Relaxed structures: Fm-3m BaF2(110) on Fm-3m SnF3(110)

2 cells of BaF2(110) on 1 of SnF3(110), with [001] along [1-10]; the film is strained by −0.2% and −0.2% in the plane and +0.3% along its normal. The learned potential PET-MAD placed the film on the substrate, for up to three pairs of terminations. DFT then relaxed up to 6 Å on each side of the interface, with the rest of the substrate held and the rest of the film rigid, and the same atoms of each slab alone.

The interface (18 Ba, 72 F and 12 Sn atoms), relaxed in r2SCAN+rVV10:
102
Lattice="6.1395 0 0 0 8.6826 0 0 0 50.4" pbc="T T F"
F 1.594 0.111 6.99
F 4.541 0.104 6.973
Sn 3.069 4.087 7.889
F 3.069 6.513 8.015
Sn 3.074 8.507 8.154
F 3.085 1.728 8.782
F 4.718 4.35 9.074
F 1.82 4.379 9.488
F 1.608 8.11 9.642
F 4.55 8.113 9.633
F 0.009 1.576 10.348
Sn 0.026 4.064 10.838
Sn 0.003 8.391 10.874
F 6.138 6.446 11.101
F 1.402 0 12.258
F 4.737 0 12.258
F 1.667 4.341 12.523
F 4.472 4.341 12.523
Sn 3.07 0 13.925
F 3.07 2.358 13.925
Sn 3.07 4.341 13.925
F 3.07 6.324 13.925
F 1.667 4.341 15.328
F 4.472 4.341 15.328
F 1.402 0 15.593
F 4.737 0 15.593
Sn 0 0 16.995
F 0 1.983 16.995
Sn 0 4.341 16.995
F 0 6.699 16.995
F 1.402 0 18.397
F 4.737 0 18.397
F 1.667 4.341 18.663
F 4.472 4.341 18.663
F 3.068 6.673 19.657
Sn 3.069 4.724 20
Sn 3.063 0.238 20.113
F 3.068 2.958 20.75
F 1.485 5.196 21.197
F 4.651 5.197 21.199
F 6.136 2.815 21.451
F 1.481 8.374 21.661
F 4.623 8.369 21.69
Sn 6.138 4.446 22.473
F -0.001 6.374 23.007
Sn 6.134 8.528 23.109
F 1.471 3.979 23.602
F 4.669 3.982 23.608
F 1.589 1.788 25.8
F 4.532 1.785 25.798
Ba 3.062 4.027 25.809
F 1.583 6.276 25.78
F 4.538 6.278 25.779
Ba 3.059 8.372 25.989
Ba 6.129 1.879 27.9
F 1.542 4.038 27.946
F 4.577 4.038 27.947
Ba 6.129 6.193 27.895
F 1.524 8.375 28.018
F 4.593 8.375 28.018
F 1.514 1.873 30.145
F 4.603 1.873 30.144
F 1.513 6.204 30.143
F 4.604 6.204 30.143
Ba 3.058 4.039 30.153
Ba 3.058 8.38 30.191
Ba 6.128 1.869 32.339
F 1.527 4.04 32.34
F 4.589 4.038 32.339
Ba 6.128 6.21 32.339
F 1.527 8.382 32.34
F 4.589 8.38 32.339
F 1.519 1.868 34.522
F 4.597 1.87 34.523
Ba 3.058 4.039 34.523
F 1.519 6.209 34.522
F 4.597 6.211 34.523
Ba 3.058 8.381 34.523
Ba 6.128 1.869 36.706
F 1.527 4.04 36.706
F 4.589 4.038 36.706
Ba 6.128 6.21 36.706
F 1.527 8.382 36.706
F 4.589 8.38 36.706
F 1.515 1.866 38.909
F 4.606 1.867 38.91
Ba 3.059 4.038 38.876
F 1.515 6.208 38.909
F 4.606 6.208 38.91
Ba 3.059 8.38 38.876
F 1.54 4.036 41.077
F 4.579 4.036 41.075
F 1.54 8.377 41.077
F 4.579 8.377 41.075
Ba 6.129 1.865 41.154
Ba 6.129 6.206 41.154
Ba 3.06 4.032 43.136
Ba 3.06 8.374 43.136
F 1.634 1.861 43.221
F 4.484 1.862 43.219
F 1.634 6.202 43.221
F 4.484 6.204 43.219

The strained slab of Fm-3m BaF2(110) alone (18 Ba and 36 F atoms), relaxed in r2SCAN+rVV10:
54
Lattice="6.1395 0 0 0 8.6826 0 0 0 30.72" pbc="T T F"
F 1.609 1.901 6.675
F 4.486 1.902 6.675
Ba 3.047 4.072 6.741
F 1.609 6.242 6.675
F 4.486 6.242 6.674
Ba 3.047 8.414 6.742
Ba 6.117 1.903 8.739
Ba 6.117 6.244 8.738
F 1.529 4.073 8.809
F 4.566 4.073 8.809
F 1.529 8.414 8.809
F 4.566 8.414 8.809
F 1.503 1.904 10.98
F 4.591 1.904 10.98
Ba 3.046 4.075 11.009
F 1.503 6.245 10.98
F 4.591 6.245 10.98
Ba 3.046 8.416 11.009
Ba 6.116 1.906 13.178
F 1.515 4.077 13.178
F 4.577 4.075 13.178
Ba 6.116 6.247 13.178
F 1.515 8.418 13.178
F 4.577 8.416 13.178
F 1.507 1.905 15.361
F 4.585 1.907 15.361
Ba 3.046 4.076 15.361
F 1.507 6.246 15.361
F 4.585 6.248 15.361
Ba 3.046 8.418 15.361
Ba 6.116 1.906 17.544
F 1.515 4.077 17.544
F 4.577 4.075 17.544
Ba 6.116 6.247 17.544
F 1.515 8.418 17.544
F 4.577 8.416 17.544
F 1.503 1.903 19.747
F 4.594 1.904 19.748
Ba 3.046 4.075 19.715
F 1.503 6.245 19.747
F 4.594 6.245 19.748
Ba 3.046 8.417 19.715
F 1.527 4.073 21.915
F 4.567 4.073 21.913
F 1.527 8.414 21.915
F 4.567 8.414 21.913
Ba 6.117 1.902 21.992
Ba 6.117 6.243 21.992
Ba 3.047 4.069 23.975
Ba 3.047 8.411 23.975
F 1.621 1.898 24.059
F 4.472 1.899 24.058
F 1.621 6.239 24.059
F 4.472 6.24 24.058
